Relaxed structures from a DFT study of the ligand transfer O* + CCl4 → O-CCl3* + Cl*, which hands Cl to a top Sn atom (originally bonded to 5 O) on bare rutile SnO2(110)

They can include metastable forms and reference structures, such as a clean host or a free molecule. Learned potentials proposed many of the starting structures, and made any amorphous part.

A slab (96 O and 48 Sn atoms), relaxed in r2SCAN+rVV10 with the first 72 atoms held:
144
Lattice="11.7086 0 0 4.0184 10.9974 0 0 0 30" pbc="T T F"
O 7.163 0.916 6
O 9.784 2.749 6
O 12.405 4.582 6
O 3.318 6.415 6
O 5.939 8.248 6
O 8.56 10.081 6
Sn 5.852 0 7.164
Sn 8.473 1.833 7.164
Sn 11.095 3.666 7.164
Sn 13.716 5.498 7.164
Sn 4.628 7.331 7.164
Sn 7.25 9.164 7.164
O 9.682 0.104 7.285
O 4.644 1.728 7.286
O 12.303 1.937 7.285
O 7.265 3.561 7.286
O 3.216 3.77 7.285
O 9.886 5.394 7.286
O 5.837 5.603 7.285
O 12.507 7.226 7.286
O 8.458 7.436 7.285
O 3.42 9.059 7.286
O 11.079 9.269 7.285
O 6.041 10.892 7.286
Sn 11.706 0 7.57
Sn 2.619 1.833 7.57
Sn 5.24 3.666 7.57
Sn 7.861 5.498 7.57
Sn 10.482 7.331 7.57
Sn 13.104 9.164 7.57
O 7.163 0.916 8.616
O 9.784 2.749 8.616
O 12.405 4.582 8.616
O 3.318 6.415 8.616
O 5.939 8.248 8.616
O 8.56 10.08 8.616
O 11.706 0 9.556
O 2.619 1.833 9.556
O 5.24 3.666 9.556
O 7.861 5.499 9.556
O 10.482 7.332 9.556
O 13.103 9.165 9.556
Sn 7.163 0.916 10.634
Sn 9.784 2.749 10.634
Sn 12.405 4.582 10.634
Sn 3.317 6.415 10.634
Sn 5.939 8.248 10.634
Sn 8.56 10.081 10.634
O 9.226 0.756 10.745
O 5.099 1.077 10.744
O 11.847 2.589 10.745
O 7.72 2.91 10.744
O 2.76 4.421 10.745
O 10.341 4.743 10.744
O 5.381 6.254 10.745
O 12.962 6.576 10.744
O 8.002 8.087 10.745
O 3.875 8.409 10.744
O 10.623 9.92 10.745
O 6.496 10.242 10.744
Sn 1.308 0.916 10.898
Sn 3.929 2.749 10.898
Sn 6.551 4.582 10.898
Sn 9.172 6.415 10.898
Sn 11.793 8.248 10.898
Sn 14.414 10.081 10.898
O 11.706 0 12.166
O 2.619 1.833 12.166
O 5.24 3.666 12.166
O 7.861 5.498 12.166
O 10.482 7.331 12.166
O 13.104 9.164 12.166
O 7.163 0.917 12.719
O 9.784 2.749 12.719
O 12.405 4.582 12.719
O 3.317 6.415 12.719
O 5.939 8.248 12.719
O 8.56 10.081 12.719
Sn 5.852 0 13.987
Sn 8.473 1.833 13.986
Sn 11.094 3.666 13.987
Sn 13.716 5.499 13.986
Sn 4.628 7.332 13.987
Sn 7.249 9.165 13.986
O 9.642 0.161 14.141
O 4.683 1.672 14.14
O 12.264 1.994 14.141
O 7.304 3.505 14.141
O 3.176 3.827 14.141
O 9.925 5.338 14.141
O 5.797 5.66 14.141
O 12.546 7.171 14.141
O 8.418 7.493 14.141
O 3.459 9.004 14.141
O 11.04 9.325 14.141
O 6.08 10.837 14.141
Sn 11.706 0 14.25
Sn 2.619 1.833 14.25
Sn 5.24 3.666 14.25
Sn 7.861 5.499 14.25
Sn 10.482 7.332 14.25
Sn 13.103 9.164 14.25
O 7.163 0.917 15.329
O 9.784 2.749 15.329
O 12.405 4.583 15.329
O 3.317 6.415 15.329
O 5.939 8.248 15.329
O 8.56 10.081 15.329
O 11.707 0 16.268
O 2.619 1.833 16.268
O 5.24 3.666 16.268
O 7.861 5.499 16.268
O 10.483 7.332 16.268
O 13.103 9.164 16.268
Sn 7.163 0.917 17.313
Sn 9.784 2.749 17.313
Sn 12.405 4.583 17.313
Sn 3.318 6.415 17.313
Sn 5.939 8.248 17.313
Sn 8.56 10.081 17.313
O 9.188 0.812 17.598
O 5.138 1.021 17.599
O 11.809 2.645 17.598
O 7.76 2.854 17.599
O 2.721 4.478 17.598
O 10.381 4.687 17.598
O 5.343 6.31 17.598
O 13.002 6.52 17.599
O 7.964 8.143 17.598
O 3.914 8.353 17.598
O 10.585 9.976 17.598
O 6.535 10.186 17.599
Sn 1.309 0.917 17.718
Sn 3.93 2.75 17.718
Sn 6.551 4.582 17.718
Sn 9.172 6.416 17.718
Sn 11.794 8.249 17.718
Sn 14.415 10.081 17.719
O 11.707 0.001 18.884
O 2.619 1.833 18.883
O 5.24 3.667 18.883
O 7.861 5.5 18.883
O 10.483 7.332 18.883
O 13.104 9.165 18.884

A slab (1 C, 4 Cl, 96 O and 48 Sn atoms), relaxed in r2SCAN+rVV10 with the first 72 atoms held:
149
Lattice="11.7086 0 0 4.0184 10.9974 0 0 0 30" pbc="T T F"
O 7.163 0.916 6
O 9.784 2.749 6
O 12.405 4.582 6
O 3.318 6.415 6
O 5.939 8.248 6
O 8.56 10.081 6
Sn 5.852 0 7.164
Sn 8.473 1.833 7.164
Sn 11.095 3.666 7.164
Sn 13.716 5.498 7.164
Sn 4.628 7.331 7.164
Sn 7.25 9.164 7.164
O 9.682 0.104 7.285
O 4.644 1.728 7.286
O 12.303 1.937 7.285
O 7.265 3.561 7.286
O 3.216 3.77 7.285
O 9.886 5.394 7.286
O 5.837 5.603 7.285
O 12.507 7.226 7.286
O 8.458 7.436 7.285
O 3.42 9.059 7.286
O 11.079 9.269 7.285
O 6.041 10.892 7.286
Sn 11.706 0 7.57
Sn 2.619 1.833 7.57
Sn 5.24 3.666 7.57
Sn 7.861 5.498 7.57
Sn 10.482 7.331 7.57
Sn 13.104 9.164 7.57
O 7.163 0.916 8.616
O 9.784 2.749 8.616
O 12.405 4.582 8.616
O 3.318 6.415 8.616
O 5.939 8.248 8.616
O 8.56 10.08 8.616
O 11.706 0 9.556
O 2.619 1.833 9.556
O 5.24 3.666 9.556
O 7.861 5.499 9.556
O 10.482 7.332 9.556
O 13.103 9.165 9.556
Sn 7.163 0.916 10.634
Sn 9.784 2.749 10.634
Sn 12.405 4.582 10.634
Sn 3.317 6.415 10.634
Sn 5.939 8.248 10.634
Sn 8.56 10.081 10.634
O 9.226 0.756 10.745
O 5.099 1.077 10.744
O 11.847 2.589 10.745
O 7.72 2.91 10.744
O 2.76 4.421 10.745
O 10.341 4.743 10.744
O 5.381 6.254 10.745
O 12.962 6.576 10.744
O 8.002 8.087 10.745
O 3.875 8.409 10.744
O 10.623 9.92 10.745
O 6.496 10.242 10.744
Sn 1.308 0.916 10.898
Sn 3.929 2.749 10.898
Sn 6.551 4.582 10.898
Sn 9.172 6.415 10.898
Sn 11.793 8.248 10.898
Sn 14.414 10.081 10.898
O 11.706 0 12.166
O 2.619 1.833 12.166
O 5.24 3.666 12.166
O 7.861 5.498 12.166
O 10.482 7.331 12.166
O 13.104 9.164 12.166
O 7.17 0.922 12.719
O 9.787 2.752 12.729
O 12.396 4.577 12.723
O 3.316 6.415 12.718
O 5.938 8.248 12.718
O 8.559 10.081 12.716
Sn 5.854 0.002 13.975
Sn 8.481 1.838 14.003
Sn 11.089 3.663 14.015
Sn 13.712 5.497 13.98
Sn 4.626 7.33 13.985
Sn 7.249 9.165 13.985
O 9.644 0.159 14.144
O 4.683 1.672 14.138
O 12.265 1.991 14.149
O 7.302 3.507 14.145
O 3.177 3.826 14.139
O 9.923 5.341 14.15
O 5.795 5.66 14.137
O 12.546 7.172 14.139
O 8.419 7.494 14.14
O 3.458 9.002 14.138
O 11.04 9.326 14.138
O 6.081 10.837 14.14
Sn 2.619 1.834 14.247
Sn 5.24 3.666 14.248
Sn 7.859 5.5 14.248
Sn 10.483 7.333 14.247
Sn 13.103 9.164 14.248
Sn 15.725 10.996 14.248
O 7.156 0.912 15.319
O 12.417 4.59 15.329
O 3.316 6.414 15.329
O 5.937 8.247 15.327
O 8.561 10.082 15.323
O 9.78 2.746 15.364
O 2.631 1.83 16.266
O 5.234 3.673 16.267
O 7.844 5.516 16.264
O 10.482 7.346 16.266
O 13.107 9.158 16.267
O 4.025 10.978 16.264
Sn 7.16 0.915 17.297
Sn 12.408 4.586 17.313
Sn 3.317 6.415 17.312
Sn 5.936 8.246 17.308
Sn 8.559 10.081 17.305
Sn 9.787 2.751 17.381
O 11.829 2.646 17.538
O 10.386 4.706 17.53
O 9.176 0.798 17.578
O 5.138 1.02 17.593
O 7.742 2.849 17.577
O 2.723 4.477 17.612
O 5.341 6.31 17.608
O 13.001 6.524 17.609
O 7.961 8.143 17.597
O 3.913 8.353 17.606
O 10.582 9.977 17.595
O 6.534 10.184 17.596
Sn 1.31 0.916 17.694
Sn 3.937 2.75 17.71
Sn 6.553 4.58 17.716
Sn 9.171 6.417 17.693
Sn 11.796 8.256 17.709
Sn 14.413 10.084 17.716
O 11.704 0.019 18.876
O 2.642 1.802 18.878
O 5.24 3.666 18.886
O 7.879 5.489 18.875
O 10.464 7.36 18.877
O 13.104 9.165 18.887
Cl 9.644 2.652 20.188
Cl 10.886 5.264 20.643
Cl 12.523 2.9 20.663
C 10.976 3.58 21.111
Cl 10.615 3.346 22.811

A slab (1 C, 4 Cl, 96 O and 48 Sn atoms), relaxed in r2SCAN+rVV10 with the first 72 atoms held:
149
Lattice="11.7086 0 0 4.0184 10.9974 0 0 0 30" pbc="T T F"
O 7.163 0.916 6
O 9.784 2.749 6
O 12.405 4.582 6
O 3.318 6.415 6
O 5.939 8.248 6
O 8.56 10.081 6
Sn 5.852 0 7.164
Sn 8.473 1.833 7.164
Sn 11.095 3.666 7.164
Sn 13.716 5.498 7.164
Sn 4.628 7.331 7.164
Sn 7.25 9.164 7.164
O 9.682 0.104 7.285
O 4.644 1.728 7.286
O 12.303 1.937 7.285
O 7.265 3.561 7.286
O 3.216 3.77 7.285
O 9.886 5.394 7.286
O 5.837 5.603 7.285
O 12.507 7.226 7.286
O 8.458 7.436 7.285
O 3.42 9.059 7.286
O 11.079 9.269 7.285
O 6.041 10.892 7.286
Sn 11.706 0 7.57
Sn 2.619 1.833 7.57
Sn 5.24 3.666 7.57
Sn 7.861 5.498 7.57
Sn 10.482 7.331 7.57
Sn 13.104 9.164 7.57
O 7.163 0.916 8.616
O 9.784 2.749 8.616
O 12.405 4.582 8.616
O 3.318 6.415 8.616
O 5.939 8.248 8.616
O 8.56 10.08 8.616
O 11.706 0 9.556
O 2.619 1.833 9.556
O 5.24 3.666 9.556
O 7.861 5.499 9.556
O 10.482 7.332 9.556
O 13.103 9.165 9.556
Sn 7.163 0.916 10.634
Sn 9.784 2.749 10.634
Sn 12.405 4.582 10.634
Sn 3.317 6.415 10.634
Sn 5.939 8.248 10.634
Sn 8.56 10.081 10.634
O 9.226 0.756 10.745
O 5.099 1.077 10.744
O 11.847 2.589 10.745
O 7.72 2.91 10.744
O 2.76 4.421 10.745
O 10.341 4.743 10.744
O 5.381 6.254 10.745
O 12.962 6.576 10.744
O 8.002 8.087 10.745
O 3.875 8.409 10.744
O 10.623 9.92 10.745
O 6.496 10.242 10.744
Sn 1.308 0.916 10.898
Sn 3.929 2.749 10.898
Sn 6.551 4.582 10.898
Sn 9.172 6.415 10.898
Sn 11.793 8.248 10.898
Sn 14.414 10.081 10.898
O 11.706 0 12.166
O 2.619 1.833 12.166
O 5.24 3.666 12.166
O 7.861 5.498 12.166
O 10.482 7.331 12.166
O 13.104 9.164 12.166
O 7.165 0.914 12.717
O 9.791 2.75 12.718
O 12.413 4.584 12.727
O 3.313 6.408 12.726
O 5.936 8.242 12.719
O 8.561 10.078 12.717
Sn 8.477 1.833 13.979
Sn 11.1 3.67 13.993
Sn 2.008 5.496 14.016
Sn 4.623 7.328 13.992
Sn 7.248 9.161 13.981
Sn 9.872 10.995 13.984
O 9.643 0.16 14.143
O 4.685 1.669 14.134
O 12.266 1.993 14.147
O 7.308 3.504 14.132
O 9.923 5.338 14.138
O 5.798 5.657 14.147
O 12.546 7.171 14.145
O 8.419 7.492 14.144
O 3.459 9.006 14.138
O 11.04 9.324 14.144
O 6.079 10.833 14.132
Sn 11.707 -0.001 14.248
Sn 2.62 1.828 14.247
Sn 5.244 3.662 14.246
O 3.179 3.822 14.153
Sn 7.861 5.498 14.247
Sn 10.484 7.329 14.247
Sn 13.106 9.162 14.247
O 7.163 0.918 15.324
O 9.782 2.748 15.323
O 3.32 6.431 15.347
O 5.939 8.249 15.327
O 8.557 10.081 15.325
O 12.39 4.587 15.35
O 2.632 1.796 16.262
O 5.269 3.643 16.261
O 7.864 5.494 16.266
O 10.482 7.33 16.265
O 13.108 9.164 16.265
O 4.022 10.991 16.268
Sn 7.165 0.914 17.305
Sn 9.784 2.748 17.303
Sn 3.32 6.408 17.347
Sn 5.939 8.248 17.308
Sn 8.56 10.08 17.306
Sn 12.408 4.582 17.353
O 2.735 4.456 17.467
O 9.19 0.809 17.589
O 5.141 1.018 17.608
O 11.802 2.635 17.605
O 7.762 2.849 17.613
O 10.372 4.683 17.593
O 5.353 6.311 17.607
O 13.006 6.523 17.612
O 7.965 8.141 17.592
O 3.919 8.355 17.607
O 10.585 9.973 17.589
O 6.538 10.182 17.616
Sn 1.31 0.913 17.714
Sn 3.931 2.748 17.692
Sn 6.558 4.578 17.709
Sn 9.172 6.412 17.713
Sn 11.796 8.247 17.696
Sn 14.419 10.081 17.713
O 11.707 0.002 18.888
O 2.618 1.846 18.875
O 5.232 3.673 18.872
O 7.86 5.499 18.886
O 10.48 7.342 18.877
O 13.088 9.185 18.877
Cl 12.622 4.355 20.224
Cl 3.441 5.877 20.262
C 13.558 5.659 21.091
Cl 12.668 7.13 21.125
Cl 2.185 5.041 22.7

A slab (1 C, 4 Cl, 96 O and 48 Sn atoms), relaxed in r2SCAN+rVV10 with the first 72 atoms held:
149
Lattice="11.7086 0 0 4.0184 10.9974 0 0 0 30" pbc="T T F"
O 7.163 0.916 6
O 9.784 2.749 6
O 12.405 4.582 6
O 3.318 6.415 6
O 5.939 8.248 6
O 8.56 10.081 6
Sn 5.852 0 7.164
Sn 8.473 1.833 7.164
Sn 11.095 3.666 7.164
Sn 13.716 5.498 7.164
Sn 4.628 7.331 7.164
Sn 7.25 9.164 7.164
O 9.682 0.104 7.285
O 4.644 1.728 7.286
O 12.303 1.937 7.285
O 7.265 3.561 7.286
O 3.216 3.77 7.285
O 9.886 5.394 7.286
O 5.837 5.603 7.285
O 12.507 7.226 7.286
O 8.458 7.436 7.285
O 3.42 9.059 7.286
O 11.079 9.269 7.285
O 6.041 10.892 7.286
Sn 11.706 0 7.57
Sn 2.619 1.833 7.57
Sn 5.24 3.666 7.57
Sn 7.861 5.498 7.57
Sn 10.482 7.331 7.57
Sn 13.104 9.164 7.57
O 7.163 0.916 8.616
O 9.784 2.749 8.616
O 12.405 4.582 8.616
O 3.318 6.415 8.616
O 5.939 8.248 8.616
O 8.56 10.08 8.616
O 11.706 0 9.556
O 2.619 1.833 9.556
O 5.24 3.666 9.556
O 7.861 5.499 9.556
O 10.482 7.332 9.556
O 13.103 9.165 9.556
Sn 7.163 0.916 10.634
Sn 9.784 2.749 10.634
Sn 12.405 4.582 10.634
Sn 3.317 6.415 10.634
Sn 5.939 8.248 10.634
Sn 8.56 10.081 10.634
O 9.226 0.756 10.745
O 5.099 1.077 10.744
O 11.847 2.589 10.745
O 7.72 2.91 10.744
O 2.76 4.421 10.745
O 10.341 4.743 10.744
O 5.381 6.254 10.745
O 12.962 6.576 10.744
O 8.002 8.087 10.745
O 3.875 8.409 10.744
O 10.623 9.92 10.745
O 6.496 10.242 10.744
Sn 1.308 0.916 10.898
Sn 3.929 2.749 10.898
Sn 6.551 4.582 10.898
Sn 9.172 6.415 10.898
Sn 11.793 8.248 10.898
Sn 14.414 10.081 10.898
O 11.706 0 12.166
O 2.619 1.833 12.166
O 5.24 3.666 12.166
O 7.861 5.498 12.166
O 10.482 7.331 12.166
O 13.104 9.164 12.166
O 7.174 0.906 12.715
O 9.817 2.756 12.728
O 3.286 6.412 12.727
O 5.931 8.261 12.715
O 8.548 10.092 12.721
O 12.411 4.568 12.753
Sn 5.853 0.002 13.988
Sn 8.483 1.84 13.966
Sn 4.62 7.325 13.965
Sn 7.248 9.162 13.989
O 4.692 1.675 14.119
O 7.307 3.507 14.125
Sn 11.112 3.681 14.064
O 3.189 3.825 14.145
Sn 13.696 5.483 14.064
O 5.798 5.661 14.125
O 12.536 7.171 14.142
O 8.413 7.494 14.13
O 11.031 9.326 14.119
O 9.655 0.157 14.167
Sn 2.629 1.839 14.22
O 12.266 1.975 14.192
Sn 5.249 3.669 14.245
O 9.918 5.344 14.153
Sn 7.859 5.499 14.248
O 3.46 9.016 14.169
Sn 13.093 9.158 14.215
O 6.069 10.834 14.166
Sn 10.477 7.33 14.252
Sn 15.725 10.996 14.251
O 7.168 0.918 15.32
O 9.76 2.731 15.32
O 3.342 6.441 15.317
O 5.935 8.248 15.322
O 8.55 10.089 15.335
O 12.409 4.569 15.441
O 2.69 1.813 16.22
O 13.046 9.168 16.217
O 5.294 3.654 16.261
O 7.824 5.522 16.266
O 10.44 7.369 16.264
O 4.034 10.964 16.351
Sn 7.164 0.906 17.305
Sn 9.774 2.751 17.301
Sn 3.315 6.425 17.3
Sn 5.944 8.242 17.304
Sn 8.554 10.092 17.321
O 9.21 0.786 17.542
O 11.777 2.554 17.517
O 2.786 4.488 17.461
O 10.331 4.67 17.471
O 13.027 6.577 17.48
Sn 1.38 0.983 17.584
O 5.139 1.027 17.598
O 7.761 2.828 17.632
Sn 12.411 4.581 17.566
O 5.333 6.329 17.623
O 7.956 8.163 17.611
O 3.913 8.393 17.567
O 10.582 9.974 17.606
Sn 14.332 10.024 17.576
O 6.499 10.201 17.626
Sn 3.966 2.797 17.696
Sn 6.562 4.589 17.726
Sn 9.171 6.395 17.707
Sn 11.769 8.216 17.713
O 2.637 1.845 18.818
O 13.091 9.185 18.841
O 5.263 3.672 18.895
O 7.856 5.514 18.889
O 10.463 7.322 18.88
O 15.709 10.977 18.959
Cl 12.416 4.564 19.913
C 15.574 10.938 20.311
Cl 9.993 0.703 20.795
Cl 3.875 9.228 20.879
Cl 1.154 0.802 21.118

A slab (1 C, 4 Cl, 96 O and 48 Sn atoms), relaxed in r2SCAN+rVV10 with the first 72 atoms held:
149
Lattice="11.7086 0 0 4.0184 10.9974 0 0 0 30" pbc="T T F"
O 7.163 0.916 6
O 9.784 2.749 6
O 12.405 4.582 6
O 3.318 6.415 6
O 5.939 8.248 6
O 8.56 10.081 6
Sn 5.852 0 7.164
Sn 8.473 1.833 7.164
Sn 11.095 3.666 7.164
Sn 13.716 5.498 7.164
Sn 4.628 7.331 7.164
Sn 7.25 9.164 7.164
O 9.682 0.104 7.285
O 4.644 1.728 7.286
O 12.303 1.937 7.285
O 7.265 3.561 7.286
O 3.216 3.77 7.285
O 9.886 5.394 7.286
O 5.837 5.603 7.285
O 12.507 7.226 7.286
O 8.458 7.436 7.285
O 3.42 9.059 7.286
O 11.079 9.269 7.285
O 6.041 10.892 7.286
Sn 11.706 0 7.57
Sn 2.619 1.833 7.57
Sn 5.24 3.666 7.57
Sn 7.861 5.498 7.57
Sn 10.482 7.331 7.57
Sn 13.104 9.164 7.57
O 7.163 0.916 8.616
O 9.784 2.749 8.616
O 12.405 4.582 8.616
O 3.318 6.415 8.616
O 5.939 8.248 8.616
O 8.56 10.08 8.616
O 11.706 0 9.556
O 2.619 1.833 9.556
O 5.24 3.666 9.556
O 7.861 5.499 9.556
O 10.482 7.332 9.556
O 13.103 9.165 9.556
Sn 7.163 0.916 10.634
Sn 9.784 2.749 10.634
Sn 12.405 4.582 10.634
Sn 3.317 6.415 10.634
Sn 5.939 8.248 10.634
Sn 8.56 10.081 10.634
O 9.226 0.756 10.745
O 5.099 1.077 10.744
O 11.847 2.589 10.745
O 7.72 2.91 10.744
O 2.76 4.421 10.745
O 10.341 4.743 10.744
O 5.381 6.254 10.745
O 12.962 6.576 10.744
O 8.002 8.087 10.745
O 3.875 8.409 10.744
O 10.623 9.92 10.745
O 6.496 10.242 10.744
Sn 1.308 0.916 10.898
Sn 3.929 2.749 10.898
Sn 6.551 4.582 10.898
Sn 9.172 6.415 10.898
Sn 11.793 8.248 10.898
Sn 14.414 10.081 10.898
O 11.706 0 12.166
O 2.619 1.833 12.166
O 5.24 3.666 12.166
O 7.861 5.498 12.166
O 10.482 7.331 12.166
O 13.104 9.164 12.166
O 7.179 0.901 12.709
O 9.823 2.748 12.728
O 12.413 4.56 12.747
O 3.306 6.436 12.734
O 5.924 8.271 12.745
O 8.518 10.081 12.727
Sn 8.48 1.839 13.962
Sn 13.702 5.489 14.041
Sn 4.639 7.338 14.031
Sn 9.864 10.993 13.964
O 4.698 1.678 14.102
O 7.309 3.502 14.117
Sn 11.115 3.684 14.064
O 3.193 3.831 14.121
O 9.921 5.34 14.144
O 5.802 5.656 14.137
O 12.531 7.169 14.129
O 8.415 7.489 14.141
Sn 7.229 9.15 14.059
O 11.027 9.323 14.097
O 9.654 0.156 14.178
Sn 2.639 1.848 14.198
O 12.268 1.973 14.21
Sn 5.25 3.67 14.246
Sn 7.86 5.498 14.248
O 3.449 9.026 14.203
Sn 13.083 9.153 14.198
O 6.062 10.847 14.205
Sn 15.723 10.996 14.244
Sn 10.474 7.329 14.25
O 7.175 0.908 15.316
O 9.766 2.72 15.316
O 3.31 6.432 15.311
O 8.576 10.11 15.321
O 12.415 4.567 15.439
O 5.928 8.253 15.423
O 2.719 1.892 16.191
O 12.976 9.174 16.197
O 5.296 3.63 16.263
O 7.855 5.478 16.259
O 10.463 7.351 16.262
O 15.707 10.994 16.388
Sn 7.161 0.913 17.3
Sn 9.767 2.765 17.287
Sn 3.307 6.423 17.289
Sn 8.56 10.099 17.302
Sn 1.431 1.016 17.471
O 11.772 2.54 17.541
O 2.775 4.485 17.489
O 10.336 4.672 17.483
O 5.303 6.287 17.509
O 13.017 6.575 17.507
Sn 5.944 8.244 17.521
O 8.006 8.179 17.503
O 3.849 8.396 17.504
Sn 14.283 9.989 17.496
O 6.521 10.267 17.488
O 9.225 0.791 17.629
O 5.14 1.035 17.607
O 7.76 2.828 17.625
Sn 12.408 4.583 17.566
O 10.589 9.984 17.618
Sn 3.977 2.808 17.715
Sn 6.547 4.605 17.71
Sn 9.158 6.412 17.695
Sn 11.747 8.207 17.719
O 2.609 1.841 18.806
O 13.087 9.198 18.835
O 5.281 3.665 18.908
O 7.846 5.523 18.872
O 10.459 7.308 18.891
O 15.724 10.995 19.148
Cl 12.392 4.523 19.932
Cl 5.892 8.363 19.913
C 4.091 10.914 20.377
Cl 1.224 0.772 21.246
Cl 14.704 10.004 21.271

A slab (1 C, 4 Cl, 96 O and 48 Sn atoms), relaxed in r2SCAN+rVV10 with the first 72 atoms held:
149
Lattice="11.7086 0 0 4.0184 10.9974 0 0 0 30" pbc="T T F"
O 7.163 0.916 6
O 9.784 2.749 6
O 12.405 4.582 6
O 3.318 6.415 6
O 5.939 8.248 6
O 8.56 10.081 6
Sn 5.852 0 7.164
Sn 8.473 1.833 7.164
Sn 11.095 3.666 7.164
Sn 13.716 5.498 7.164
Sn 4.628 7.331 7.164
Sn 7.25 9.164 7.164
O 9.682 0.104 7.285
O 4.644 1.728 7.286
O 12.303 1.937 7.285
O 7.265 3.561 7.286
O 3.216 3.77 7.285
O 9.886 5.394 7.286
O 5.837 5.603 7.285
O 12.507 7.226 7.286
O 8.458 7.436 7.285
O 3.42 9.059 7.286
O 11.079 9.269 7.285
O 6.041 10.892 7.286
Sn 11.706 0 7.57
Sn 2.619 1.833 7.57
Sn 5.24 3.666 7.57
Sn 7.861 5.498 7.57
Sn 10.482 7.331 7.57
Sn 13.104 9.164 7.57
O 7.163 0.916 8.616
O 9.784 2.749 8.616
O 12.405 4.582 8.616
O 3.318 6.415 8.616
O 5.939 8.248 8.616
O 8.56 10.08 8.616
O 11.706 0 9.556
O 2.619 1.833 9.556
O 5.24 3.666 9.556
O 7.861 5.499 9.556
O 10.482 7.332 9.556
O 13.103 9.165 9.556
Sn 7.163 0.916 10.634
Sn 9.784 2.749 10.634
Sn 12.405 4.582 10.634
Sn 3.317 6.415 10.634
Sn 5.939 8.248 10.634
Sn 8.56 10.081 10.634
O 9.226 0.756 10.745
O 5.099 1.077 10.744
O 11.847 2.589 10.745
O 7.72 2.91 10.744
O 2.76 4.421 10.745
O 10.341 4.743 10.744
O 5.381 6.254 10.745
O 12.962 6.576 10.744
O 8.002 8.087 10.745
O 3.875 8.409 10.744
O 10.623 9.92 10.745
O 6.496 10.242 10.744
Sn 1.308 0.916 10.898
Sn 3.929 2.749 10.898
Sn 6.551 4.582 10.898
Sn 9.172 6.415 10.898
Sn 11.793 8.248 10.898
Sn 14.414 10.081 10.898
O 11.706 0 12.166
O 2.619 1.833 12.166
O 5.24 3.666 12.166
O 7.861 5.498 12.166
O 10.482 7.331 12.166
O 13.104 9.164 12.166
O 7.16 0.918 12.716
O 9.79 2.757 12.719
O 12.406 4.587 12.729
O 3.307 6.411 12.723
O 5.936 8.25 12.718
O 8.558 10.083 12.718
Sn 5.851 0.001 13.985
Sn 8.475 1.836 13.975
Sn 11.101 3.672 14.003
Sn 13.71 5.497 14.015
Sn 4.624 7.33 13.981
Sn 7.247 9.164 13.985
O 9.642 0.162 14.135
O 4.683 1.673 14.143
O 12.265 1.992 14.141
O 7.303 3.506 14.142
O 3.177 3.826 14.146
O 9.923 5.341 14.149
O 5.798 5.66 14.136
O 8.415 7.493 14.134
O 3.458 9.005 14.143
O 11.039 9.328 14.137
O 6.079 10.836 14.141
Sn 11.705 0.001 14.247
Sn 2.618 1.834 14.248
Sn 5.239 3.668 14.247
Sn 7.86 5.5 14.248
O 12.543 7.175 14.153
Sn 10.479 7.334 14.247
Sn 13.103 9.167 14.246
O 7.165 0.916 15.323
O 9.779 2.743 15.319
O 3.332 6.419 15.329
O 5.938 8.245 15.33
O 8.56 10.078 15.327
O 12.404 4.574 15.364
O 11.705 0 16.266
O 2.623 1.823 16.265
O 5.245 3.67 16.267
O 7.85 5.512 16.267
O 10.457 7.357 16.263
O 13.098 9.188 16.265
Sn 7.159 0.92 17.305
Sn 9.781 2.748 17.296
Sn 3.316 6.424 17.314
Sn 5.938 8.248 17.313
Sn 8.557 10.08 17.309
Sn 12.407 4.586 17.381
O 13 6.542 17.505
O 9.182 0.814 17.604
O 5.133 1.02 17.589
O 11.796 2.632 17.582
O 7.758 2.856 17.586
O 2.74 4.486 17.564
O 10.362 4.683 17.573
O 5.34 6.312 17.62
O 7.961 8.145 17.615
O 3.913 8.361 17.601
O 10.582 9.98 17.606
O 6.533 10.187 17.601
Sn 1.306 0.921 17.716
Sn 3.93 2.752 17.696
Sn 6.556 4.584 17.711
Sn 9.173 6.414 17.716
Sn 11.791 8.252 17.691
Sn 14.416 10.092 17.708
O 11.707 0 18.886
O 2.617 1.849 18.877
O 5.27 3.626 18.878
O 7.862 5.497 18.887
O 10.503 7.319 18.875
O 13.094 9.18 18.876
Cl 12.266 4.482 20.188
Cl 13.582 7.067 20.575
Cl 3.43 4.655 20.734
C 13.607 5.397 21.111
Cl 13.19 5.25 22.807
